Relaxed point defects in ZnGeSb2 (I-42d)

Each is one defect in a periodic cell, named by the atoms that it adds and removes. Nearby atoms may have rearranged, and its site needn't be the most stable one. Unless it was free, the lattice is the bulk crystal's, which may come from another functional.

Li in place of one Zn atom (Ge24LiSb48Zn23, charge -1), relaxed in r2SCAN+rVV10:
96
Lattice="-9.1331 -9.1331 -6.0522 9.1331 -9.1331 -6.0522 6.0887 -6.0887 12.1043" pbc="T T T"
Sb 1.509 -16.761 -10.614
Zn 0.03 -15.244 -9.1
Sb -1.516 -16.726 -7.582
Sb 1.518 -13.733 -7.571
Zn 3.033 -15.234 -6.057
Ge -6.075 -12.188 -6.082
Ge 0.001 -12.177 -6.053
Zn -3.059 -9.141 -6.051
Ge 6.083 -12.188 -6.025
Zn 3.056 -9.133 -6.05
Sb 4.538 -19.772 -4.554
Sb 7.623 -10.643 -4.562
Sb 1.54 -16.752 -4.546
Sb -1.558 -13.696 -4.538
Sb 4.514 -13.714 -4.542
Sb -4.549 -10.663 -4.54
Sb 1.55 -10.653 -4.544
Sb -1.561 -7.614 -4.545
Sb 4.547 -7.61 -4.539
Zn 3.04 -18.263 -3.027
Ge -0.004 -15.22 -3.025
Ge 6.086 -15.217 -3.026
Zn -3.051 -12.172 -3.023
Zn 3.036 -12.181 -3.022
Zn 9.101 -12.162 -3.049
Ge 6.085 -9.161 -3.022
Ge -6.082 -9.108 -3.022
Ge -0.002 -9.13 -3.025
Zn -3.041 -6.081 -3.025
Zn 3.047 -6.098 -3.029
Sb 4.589 -22.848 -1.494
Sb 1.499 -19.738 -1.514
Sb 4.572 -16.777 -1.514
Sb -4.57 -13.669 -1.509
Sb 1.512 -13.671 -1.506
Sb 7.611 -13.666 -1.518
Sb -1.519 -10.684 -1.51
Sb 4.553 -10.685 -1.504
Sb 10.658 -10.687 -1.535
Sb -4.556 -7.576 -1.512
Sb 1.515 -7.579 -1.511
Sb -1.522 -4.591 -1.513
Sb 4.589 -4.621 -1.515
Zn 6.085 -18.282 0.002
Ge 3.041 -15.231 -0.001
Ge 9.123 -15.223 0
Zn -0.013 -12.184 0.015
Zn 6.083 -12.181 0
Zn 12.169 -12.169 -0.003
Ge -3.035 -9.119 0.002
Ge 3.03 -9.136 0.008
Ge 9.132 -9.146 -0.011
Zn 0.002 -6.077 0.005
Zn 6.109 -6.111 -0.003
Li 0.001 -0.002 -0.001
Sb 4.59 -19.811 1.504
Sb 7.579 -16.756 1.51
Sb 1.486 -16.741 1.521
Sb -1.502 -13.703 1.529
Sb 4.588 -13.705 1.51
Sb 10.685 -13.706 1.508
Sb 1.48 -10.655 1.523
Sb 7.577 -10.658 1.509
Sb -1.483 -7.607 1.518
Sb 4.59 -7.614 1.511
Sb 1.498 -4.55 1.508
Ge 3.049 -18.279 3.021
Ge 9.143 -18.262 3.036
Zn 6.086 -15.23 3.021
Zn 12.194 -15.188 3.047
Ge -3.071 -12.168 3.026
Ge 3.035 -12.184 3.035
Ge 9.134 -12.175 3.025
Zn -0.005 -9.133 3.045
Zn 6.083 -9.138 3.027
Ge 3.041 -6.08 3.024
Zn -0.023 -15.252 3.051
Sb 4.559 -16.717 4.538
Sb 10.669 -16.715 4.543
Sb 1.506 -13.728 4.546
Sb 7.615 -13.741 4.53
Sb -1.525 -10.635 4.54
Sb 4.56 -10.629 4.54
Sb 1.53 -7.637 4.542
Sb 7.6 -7.636 4.539
Ge 6.087 -12.193 6.042
Ge 12.165 -12.174 6.021
Ge 0.005 -12.164 6.082
Zn 3.063 -9.114 6.062
Zn 9.117 -9.125 6.061
Ge 6.084 -6.086 6.062
Sb 7.633 -10.676 7.553
Sb 1.569 -10.635 7.561
Sb 4.546 -7.605 7.586
Ge 6.115 -9.142 9.081
Sb 7.593 -7.602 10.612

One Zn vacancy (Ge16Sb32Zn15), relaxed in r2SCAN+rVV10:
63
Lattice="-12.1774 0 0 0 -12.1774 0 18.2661 18.2661 12.1043" pbc="T T T"
Ge -9.19 -9.168 0.027
Zn -6.089 -6.089 0
Ge -2.988 -3.009 0.027
Zn -6.089 0 0.01
Sb -1.362 -1.315 1.295
Sb 1.362 1.315 1.295
Sb -7.602 -7.621 1.51
Sb -1.49 -7.634 1.503
Sb -4.575 -4.557 1.51
Sb 1.49 -4.543 1.503
Sb -7.595 -1.517 1.53
Sb -4.582 1.517 1.53
Zn -0.056 -2.942 2.917
Zn 0.056 2.942 2.917
Ge -3.026 -6.088 3.026
Ge 3.026 -6.089 3.026
Zn -6.089 -3.048 3.027
Ge -3.002 -0.056 2.988
Ge 3.002 0.056 2.988
Zn -6.088 3.048 3.027
Sb -1.498 -4.496 4.506
Sb 4.562 -4.545 4.543
Sb -4.559 -1.558 4.54
Sb 1.522 -1.55 4.505
Sb -1.522 1.55 4.505
Sb 4.559 1.558 4.54
Sb -4.562 4.545 4.543
Sb 1.498 4.496 4.506
Zn 3.026 -3.044 6.046
Ge 0 0 6.032
Zn -3.026 3.044 6.046
Ge 6.089 0 6.052
Zn 3.045 3.063 6.058
Ge 0 6.089 6.052
Ge 6.089 6.089 6.072
Zn 9.132 9.115 6.058
Sb 1.544 1.526 7.561
Sb 7.647 1.53 7.564
Sb 4.539 4.567 7.599
Sb 10.585 4.59 7.598
Sb 1.593 7.587 7.598
Sb 7.639 7.61 7.599
Sb 4.53 10.648 7.564
Sb 10.634 10.651 7.561
Ge 6.145 3.086 9.116
Ge 12.177 3.063 9.078
Ge 6.033 9.091 9.116
Ge 12.178 9.115 9.078
Zn 3.041 12.178 9.077
Zn 9.137 12.177 9.077
Zn 9.03 6.032 9.188
Zn 3.147 6.145 9.188
Sb 13.723 4.599 10.601
Sb 10.632 7.578 10.601
Sb 7.605 10.671 10.575
Sb 13.709 10.664 10.595
Sb 4.572 13.684 10.575
Sb 10.646 13.691 10.595
Sb 7.404 4.727 10.809
Sb 4.774 7.451 10.809
Ge 15.257 9.076 12.077
Zn 6.089 12.177 12.094
Ge 9.098 15.279 12.077
